Relaxed structures: F-43m ZnS(100) on Fm-3m RbCl(100)

8 cells of ZnS(100) on 5 of RbCl(100), with [001] along [01-3]; the film is strained by −3.5% and −3.5% in the plane and +4.2% along its normal. The learned potential PET-MAD placed the film on the substrate, for up to three pairs of terminations. DFT then relaxed up to 6 Å on each side of the interface, with the rest of the substrate held and the rest of the film rigid, and the same atoms of each slab alone.

The interface (30 Cl, 30 Rb, 56 S and 56 Zn atoms), relaxed in r2SCAN+rVV10:
172
Lattice="4.634 9.268 0 -9.268 4.634 0 0 0 50.4" pbc="T T F"
Cl -0.005 0.005 6.871
Rb -2.32 2.321 6.874
Cl -4.639 4.639 6.871
Cl -0.005 4.639 6.871
Rb -6.954 6.955 6.874
Rb -2.32 6.955 6.874
Rb 2.314 6.955 6.874
Cl -4.639 9.273 6.871
Cl -0.005 9.273 6.871
Rb -2.32 11.589 6.874
Cl -2.314 2.325 10.121
Rb -9.26 4.642 10.131
Rb -4.626 4.642 10.131
Rb 0.008 4.642 10.131
Cl -6.948 6.958 10.121
Cl -2.314 6.959 10.121
Cl 2.32 6.959 10.121
Rb -4.626 9.276 10.131
Rb 0.008 9.276 10.131
Cl -2.314 11.592 10.121
Cl 0 0 13.416
Rb -2.317 2.317 13.416
Cl -4.634 4.634 13.416
Cl 0 4.634 13.416
Rb -6.951 6.951 13.416
Rb -2.317 6.951 13.416
Rb 2.317 6.951 13.416
Cl -4.634 9.268 13.416
Cl 0 9.268 13.416
Rb -2.317 11.585 13.416
Rb 0 0 16.693
Cl -2.317 2.317 16.693
Rb -4.634 4.634 16.693
Rb 0 4.634 16.693
Cl -6.951 6.951 16.693
Cl -2.317 6.951 16.693
Cl 2.317 6.951 16.693
Rb -4.634 9.268 16.693
Rb 0 9.268 16.693
Cl -2.317 11.585 16.693
Rb -2.312 2.272 19.869
Rb 2.356 6.941 19.871
Cl -9.163 4.615 19.995
Cl -4.671 4.658 19.965
Cl -0.024 4.651 19.979
Rb -2.324 6.944 19.977
Rb -6.956 7.022 20.032
Cl -0.001 9.21 20.049
Cl -4.585 9.256 20.032
Rb -2.262 11.531 20.005
Cl -2.249 2.315 22.923
Cl 2.405 6.814 22.939
Rb -4.598 4.494 23.206
Rb -0.062 0.032 23.285
Rb -0.174 4.789 23.322
Cl -2.631 6.95 23.343
Cl -1.975 11.458 23.434
Cl -7.073 7.078 23.47
Rb 0.345 9.044 23.549
Rb -4.579 9.447 23.515
Zn -2.976 6.405 25.693
Zn -7.539 7.823 25.66
Zn -1.171 11.121 25.698
S -3.706 2.152 26.27
S -0.358 3.002 26.349
S -4.892 5.588 26.346
S 1.939 7.837 26.437
S -7.913 4.373 26.477
S -0.981 6.713 26.469
S -5.9 9.036 26.454
S -2.807 9.955 26.534
Zn 3.967 8.383 26.6
Zn -4.235 3.845 27.775
Zn -0.721 4.819 27.78
Zn 2.58 6.048 27.846
Zn 1.427 9.699 27.774
Zn 0.467 1.486 27.892
Zn -5.339 7.303 27.875
Zn -1.835 8.355 27.893
Zn -3.032 11.765 27.967
S -1.356 0.872 29.195
S -2.494 4.337 29.209
S -5.924 3.2 29.266
S 0.927 5.463 29.29
S -7.08 6.682 29.281
S -3.608 7.807 29.29
S -0.155 9.018 29.297
S -4.887 11.305 29.255
Zn -1.915 2.616 30.637
Zn 1.57 3.762 30.678
Zn -6.544 4.921 30.664
Zn -3.058 6.048 30.656
Zn 0.405 7.243 30.655
Zn 3.861 8.432 30.656
Zn -4.23 9.558 30.65
Zn -0.755 10.739 30.68
S -3.65 2.031 32.059
S -0.174 3.189 32.059
S -8.284 4.348 32.059
S -4.809 5.506 32.059
S -1.333 6.665 32.059
S 2.143 7.824 32.059
S -5.967 8.982 32.059
S -2.492 10.141 32.059
Zn 0.405 1.452 33.458
Zn -4.229 3.769 33.458
Zn -0.754 4.927 33.458
Zn 2.722 6.086 33.458
Zn -5.388 7.244 33.458
Zn -1.912 8.403 33.458
Zn 1.563 9.561 33.458
Zn -3.071 11.878 33.458
S -1.333 0.873 34.858
S -5.967 3.189 34.858
S -2.492 4.348 34.858
S 0.984 5.507 34.858
S -7.126 6.665 34.858
S -3.65 7.824 34.858
S -0.175 8.982 34.858
S -4.809 11.299 34.858
Zn -1.912 2.61 36.257
Zn 1.563 3.769 36.257
Zn -6.546 4.927 36.257
Zn -3.071 6.086 36.257
Zn 0.405 7.244 36.257
Zn 3.88 8.403 36.257
Zn -4.229 9.561 36.257
Zn -0.754 10.72 36.257
S -3.65 2.031 37.656
S -0.174 3.189 37.656
S -8.284 4.348 37.656
S -4.809 5.506 37.656
S -1.333 6.665 37.656
S 2.143 7.824 37.656
S -5.967 8.982 37.656
S -2.492 10.141 37.656
Zn 0.406 1.451 39.037
Zn -4.228 3.768 39.037
Zn 2.723 6.085 39.037
Zn -1.911 8.402 39.037
Zn -0.753 4.927 39.058
Zn -5.387 7.244 39.058
Zn 1.564 9.561 39.058
Zn -3.07 11.878 39.058
S -1.317 0.875 40.452
S -5.951 3.192 40.452
S -2.506 4.339 40.452
S 1 5.51 40.452
S -7.14 6.656 40.452
S -3.634 7.827 40.452
S -0.189 8.973 40.452
S -4.823 11.29 40.452
Zn -1.912 2.608 41.855
Zn 1.564 3.764 41.854
Zn -6.546 4.925 41.855
Zn -3.07 6.081 41.854
Zn 0.405 7.242 41.855
Zn 3.881 8.398 41.854
Zn -4.229 9.559 41.855
Zn -0.753 10.715 41.854
S -3.57 1.787 43.299
S -0.258 3.437 43.299
S -8.204 4.104 43.299
S -4.892 5.754 43.299
S -1.253 6.421 43.299
S 2.059 8.071 43.299
S -5.887 8.738 43.299
S -2.575 10.388 43.299
Zn 0.402 1.453 43.538
Zn -4.232 3.77 43.538
Zn 2.719 6.087 43.538
Zn -1.915 8.404 43.538

The strained slab of F-43m ZnS(100) alone (56 S and 56 Zn atoms), relaxed in r2SCAN+rVV10:
112
Lattice="4.634 9.268 0 -9.268 4.634 0 0 0 30.72" pbc="T T F"
Zn 1.566 3.77 6.65
Zn 3.883 8.404 6.65
Zn -0.751 10.721 6.65
Zn -3.068 6.087 6.65
S -3.4 2.115 6.914
S -0.419 3.108 6.914
S -8.034 4.432 6.914
S -5.053 5.425 6.914
S -1.083 6.748 6.914
S 1.898 7.742 6.914
S -5.717 9.066 6.914
S -2.736 10.059 6.914
Zn 0.408 1.453 8.357
Zn -4.226 3.77 8.357
Zn -0.751 4.928 8.357
Zn 2.725 6.087 8.357
Zn -5.385 7.246 8.357
Zn -1.909 8.404 8.357
Zn 1.566 9.562 8.357
Zn -3.068 11.88 8.357
S -1.325 0.86 9.77
S -5.959 3.177 9.77
S -2.493 4.363 9.77
S 0.992 5.494 9.77
S -7.127 6.68 9.77
S -3.642 7.811 9.77
S -0.176 8.997 9.77
S -4.81 11.314 9.77
Zn -1.907 2.612 11.157
Zn 1.568 3.77 11.176
Zn -6.542 4.929 11.157
Zn -3.066 6.087 11.176
Zn 0.409 7.246 11.157
Zn 3.885 8.404 11.176
Zn -4.224 9.563 11.157
Zn -0.749 10.721 11.176
S -3.645 2.033 12.564
S -0.17 3.191 12.564
S -8.279 4.35 12.564
S -4.804 5.508 12.564
S -1.328 6.667 12.564
S 2.147 7.825 12.564
S -5.962 8.984 12.564
S -2.487 10.142 12.564
Zn 0.409 1.453 13.964
Zn -4.225 3.77 13.964
Zn -0.749 4.929 13.964
Zn 2.726 6.087 13.964
Zn -5.383 7.246 13.964
Zn -1.908 8.404 13.964
Zn 1.568 9.563 13.964
Zn -3.066 11.88 13.964
S -1.328 0.874 15.363
S -5.962 3.191 15.363
S -2.487 4.35 15.363
S 0.989 5.508 15.363
S -7.121 6.667 15.363
S -3.645 7.825 15.363
S -0.17 8.984 15.363
S -4.804 11.301 15.363
Zn -1.908 2.612 16.762
Zn 1.568 3.77 16.762
Zn -6.542 4.929 16.762
Zn -3.066 6.087 16.762
Zn 0.409 7.246 16.762
Zn 3.885 8.404 16.762
Zn -4.225 9.563 16.762
Zn -0.749 10.721 16.762
S -3.645 2.033 18.162
S -0.17 3.191 18.162
S -8.279 4.35 18.162
S -4.804 5.508 18.162
S -1.328 6.667 18.162
S 2.147 7.825 18.162
S -5.962 8.984 18.162
S -2.487 10.142 18.162
Zn 0.411 1.453 19.543
Zn -4.223 3.77 19.543
Zn 2.728 6.087 19.543
Zn -1.906 8.404 19.543
Zn -0.748 4.928 19.564
Zn -5.382 7.245 19.564
Zn 1.569 9.562 19.564
Zn -3.065 11.88 19.564
S -1.312 0.877 20.957
S -5.946 3.194 20.957
S -2.501 4.341 20.957
S 1.005 5.511 20.957
S -7.135 6.658 20.957
S -3.629 7.828 20.957
S -0.184 8.975 20.957
S -4.818 11.292 20.957
Zn -1.907 2.609 22.36
Zn 1.569 3.766 22.359
Zn -6.541 4.926 22.36
Zn -3.065 6.083 22.359
Zn 0.41 7.243 22.36
Zn 3.886 8.4 22.359
Zn -4.224 9.56 22.36
Zn -0.748 10.717 22.359
S -3.565 1.789 23.804
S -0.253 3.439 23.805
S -8.199 4.106 23.804
S -4.887 5.756 23.805
S -1.248 6.423 23.804
S 2.064 8.073 23.805
S -5.882 8.74 23.804
S -2.57 10.39 23.805
Zn 0.407 1.454 24.044
Zn -4.227 3.771 24.044
Zn 2.724 6.088 24.044
Zn -1.91 8.405 24.044

The interface (30 Cl, 30 Rb, 56 S and 56 Zn atoms), relaxed in r2SCAN+rVV10:
172
Lattice="4.634 9.268 0 -9.268 4.634 0 0 0 53.76" pbc="T T F"
Cl -0.005 0.005 7.147
Rb -2.32 2.321 7.149
Cl -4.639 4.639 7.147
Cl -0.005 4.639 7.147
Rb -6.954 6.955 7.149
Rb -2.32 6.955 7.149
Rb 2.314 6.955 7.149
Cl -4.639 9.273 7.147
Cl -0.005 9.273 7.147
Rb -2.32 11.589 7.149
Cl -2.314 2.325 10.397
Rb -9.26 4.642 10.407
Rb -4.626 4.642 10.407
Rb 0.008 4.642 10.407
Cl -6.948 6.958 10.397
Cl -2.314 6.959 10.397
Cl 2.32 6.959 10.397
Rb -4.626 9.276 10.407
Rb 0.008 9.276 10.407
Cl -2.314 11.592 10.397
Cl 0 0 13.692
Rb -2.317 2.317 13.692
Cl -4.634 4.634 13.692
Cl 0 4.634 13.692
Rb -6.951 6.951 13.692
Rb -2.317 6.951 13.692
Rb 2.317 6.951 13.692
Cl -4.634 9.268 13.692
Cl 0 9.268 13.692
Rb -2.317 11.585 13.692
Rb 0 0 16.968
Cl -2.317 2.317 16.968
Rb -4.634 4.634 16.968
Rb 0 4.634 16.968
Cl -6.951 6.951 16.968
Cl -2.317 6.951 16.968
Cl 2.317 6.951 16.968
Rb -4.634 9.268 16.968
Rb 0 9.268 16.968
Cl -2.317 11.585 16.968
Rb -2.314 2.328 20.232
Cl -4.638 4.653 20.225
Rb 2.33 6.969 20.207
Cl -4.622 9.265 20.248
Cl 0.013 4.642 20.274
Cl -9.249 4.659 20.259
Rb -6.947 6.971 20.286
Rb -2.3 6.952 20.267
Cl -0.003 9.281 20.257
Rb -2.318 11.594 20.254
Cl 2.357 7 23.39
Rb 0.018 0.047 23.527
Cl -2.336 2.354 23.453
Rb -4.627 4.65 23.455
Rb -4.621 9.282 23.504
Rb -0.005 9.275 23.521
Cl -2.323 11.59 23.517
Rb 0.034 4.652 23.561
Cl -2.291 6.927 23.561
Cl -6.924 6.982 23.637
S -0.94 1.759 26.647
S 1.478 6.452 26.645
S -3.048 8.864 26.632
S -5.725 4.074 26.658
Zn -0.406 0.473 28.314
Zn -5.092 2.791 28.289
Zn -1.32 3.122 28.289
Zn 1.87 5.114 28.307
Zn -5.968 5.485 28.285
Zn -2.742 7.46 28.256
Zn 0.997 7.769 28.303
Zn -3.63 10.143 28.288
S -3.211 2.979 29.613
S 0.267 4.123 29.634
S -4.344 6.463 29.594
S -0.883 7.608 29.633
S 2.599 8.763 29.64
S -5.506 9.926 29.623
S -7.822 5.303 29.662
S -2.039 11.09 29.668
Zn -3.756 4.729 31.024
Zn -0.327 5.864 31.041
Zn 3.196 7.032 31.044
Zn -4.951 8.181 31.032
Zn 1.986 10.501 31.033
Zn 0.872 2.408 31.061
Zn -1.439 9.347 31.05
Zn -2.636 12.821 31.062
S -0.892 1.818 32.431
S -5.503 4.142 32.431
S -2.045 5.292 32.446
S 1.434 6.448 32.428
S -6.666 7.613 32.449
S -3.202 8.764 32.431
S 0.279 9.927 32.452
S -4.36 12.243 32.456
Zn -1.461 3.555 33.839
Zn 2.014 4.714 33.839
Zn -6.095 5.872 33.839
Zn -2.62 7.031 33.839
Zn 0.856 8.19 33.839
Zn 4.331 9.348 33.839
Zn -3.778 10.507 33.839
Zn -0.303 11.665 33.839
S -3.199 2.976 35.239
S 0.276 4.135 35.239
S -7.833 5.293 35.239
S -4.358 6.452 35.239
S -0.882 7.61 35.239
S 2.594 8.769 35.239
S -5.516 9.927 35.239
S -2.041 11.086 35.239
Zn 0.856 2.397 36.638
Zn -3.778 4.714 36.638
Zn -0.303 5.873 36.638
Zn 3.173 7.031 36.638
Zn -4.937 8.19 36.638
Zn -1.461 9.348 36.638
Zn 2.014 10.507 36.638
Zn -2.62 12.824 36.638
S -0.882 1.818 38.038
S -5.516 4.135 38.038
S -2.041 5.293 38.038
S 1.435 6.452 38.038
S -6.675 7.61 38.038
S -3.199 8.769 38.038
S 0.276 9.927 38.038
S -4.358 12.244 38.038
Zn -1.461 3.555 39.437
Zn 2.014 4.714 39.437
Zn -6.095 5.872 39.437
Zn -2.62 7.031 39.437
Zn 0.856 8.19 39.437
Zn 4.331 9.348 39.437
Zn -3.778 10.507 39.437
Zn -0.303 11.665 39.437
S -3.199 2.975 40.822
S 0.276 4.134 40.846
S -7.833 5.293 40.822
S -4.358 6.451 40.846
S -0.882 7.609 40.822
S 2.593 8.768 40.846
S -5.516 9.927 40.822
S -2.041 11.085 40.846
Zn 0.861 2.374 42.233
Zn -3.773 4.691 42.233
Zn -0.31 5.892 42.23
Zn 3.178 7.008 42.233
Zn -4.944 8.209 42.23
Zn -1.456 9.325 42.233
Zn 2.006 10.526 42.23
Zn -2.628 12.843 42.23
S -0.885 1.818 43.639
S -5.519 4.135 43.639
S -2.04 5.289 43.64
S 1.432 6.452 43.639
S -6.674 7.606 43.64
S -3.202 8.769 43.639
S 0.277 9.923 43.64
S -4.357 12.24 43.64
Zn -1.071 3.683 44.983
Zn 1.616 4.579 44.971
Zn -5.705 6 44.983
Zn -3.018 6.896 44.971
Zn 1.246 8.317 44.983
Zn 3.933 9.213 44.971
Zn -3.388 10.634 44.983
Zn -0.701 11.53 44.971
S 0.28 4.131 46.611
S -4.354 6.448 46.611
S 2.597 8.765 46.611
S -2.037 11.082 46.611

The strained slab of F-43m ZnS(100) alone (56 S and 56 Zn atoms), relaxed in r2SCAN+rVV10:
112
Lattice="4.634 9.268 0 -9.268 4.634 0 0 0 33.6" pbc="T T F"
S -0.884 1.819 6.807
S -5.518 4.135 6.807
S 1.432 6.452 6.807
S -3.201 8.769 6.807
Zn -0.433 0.485 8.454
Zn -5.068 2.801 8.454
Zn -1.325 3.156 8.454
Zn 1.883 5.118 8.454
Zn -5.958 5.473 8.454
Zn -2.75 7.435 8.454
Zn 0.994 7.79 8.454
Zn -3.642 10.107 8.454
S -3.197 2.979 9.797
S 0.279 4.137 9.798
S -7.83 5.297 9.798
S -4.354 6.454 9.797
S -0.879 7.613 9.798
S 2.597 8.771 9.797
S -5.514 9.93 9.798
S -2.038 11.088 9.797
Zn 0.88 2.407 11.206
Zn -3.754 4.724 11.206
Zn -0.32 5.869 11.206
Zn 3.197 7.041 11.207
Zn -4.954 8.185 11.206
Zn -1.437 9.358 11.206
Zn 1.997 10.502 11.206
Zn -2.637 12.82 11.206
S -0.878 1.82 12.593
S -5.512 4.137 12.593
S -2.036 5.296 12.613
S 1.439 6.454 12.593
S -6.67 7.613 12.613
S -3.195 8.771 12.593
S 0.281 9.93 12.613
S -4.353 12.247 12.613
Zn -1.454 3.559 14
Zn 2.021 4.717 14
Zn -6.088 5.876 14
Zn -2.613 7.034 14
Zn 0.863 8.193 14
Zn 4.338 9.351 14
Zn -3.771 10.51 14
Zn -0.296 11.668 14
S -3.192 2.979 15.399
S 0.283 4.138 15.399
S -7.826 5.296 15.399
S -4.351 6.455 15.399
S -0.875 7.614 15.399
S 2.6 8.772 15.399
S -5.509 9.931 15.399
S -2.034 11.089 15.399
Zn 0.863 2.4 16.799
Zn -3.771 4.717 16.799
Zn -0.296 5.876 16.799
Zn 3.18 7.034 16.799
Zn -4.93 8.193 16.799
Zn -1.454 9.351 16.799
Zn 2.021 10.51 16.799
Zn -2.613 12.827 16.799
S -0.875 1.821 18.198
S -5.509 4.138 18.198
S -2.034 5.296 18.198
S 1.442 6.455 18.198
S -6.668 7.614 18.198
S -3.192 8.772 18.198
S 0.283 9.931 18.198
S -4.351 12.248 18.198
Zn -1.454 3.559 19.598
Zn 2.021 4.717 19.598
Zn -6.088 5.876 19.598
Zn -2.613 7.034 19.598
Zn 0.863 8.193 19.598
Zn 4.338 9.351 19.598
Zn -3.771 10.51 19.598
Zn -0.296 11.668 19.598
S -3.192 2.979 20.983
S 0.283 4.137 21.007
S -7.826 5.296 20.983
S -4.351 6.454 21.007
S -0.875 7.613 20.983
S 2.6 8.771 21.007
S -5.509 9.93 20.983
S -2.034 11.088 21.007
Zn 0.868 2.377 22.394
Zn -3.766 4.694 22.394
Zn -0.304 5.895 22.391
Zn 3.185 7.011 22.394
Zn -4.938 8.212 22.391
Zn -1.449 9.328 22.394
Zn 2.013 10.529 22.391
Zn -2.621 12.846 22.391
S -0.878 1.821 23.8
S -5.512 4.138 23.8
S -2.033 5.292 23.8
S 1.439 6.455 23.8
S -6.667 7.609 23.8
S -3.195 8.772 23.8
S 0.284 9.926 23.8
S -4.35 12.243 23.8
Zn -1.064 3.686 25.144
Zn 1.623 4.582 25.131
Zn -5.698 6.003 25.144
Zn -3.011 6.899 25.131
Zn 1.253 8.32 25.144
Zn 3.94 9.217 25.131
Zn -3.381 10.637 25.144
Zn -0.694 11.534 25.131
S 0.287 4.134 26.772
S -4.347 6.451 26.772
S 2.604 8.768 26.772
S -2.03 11.085 26.772
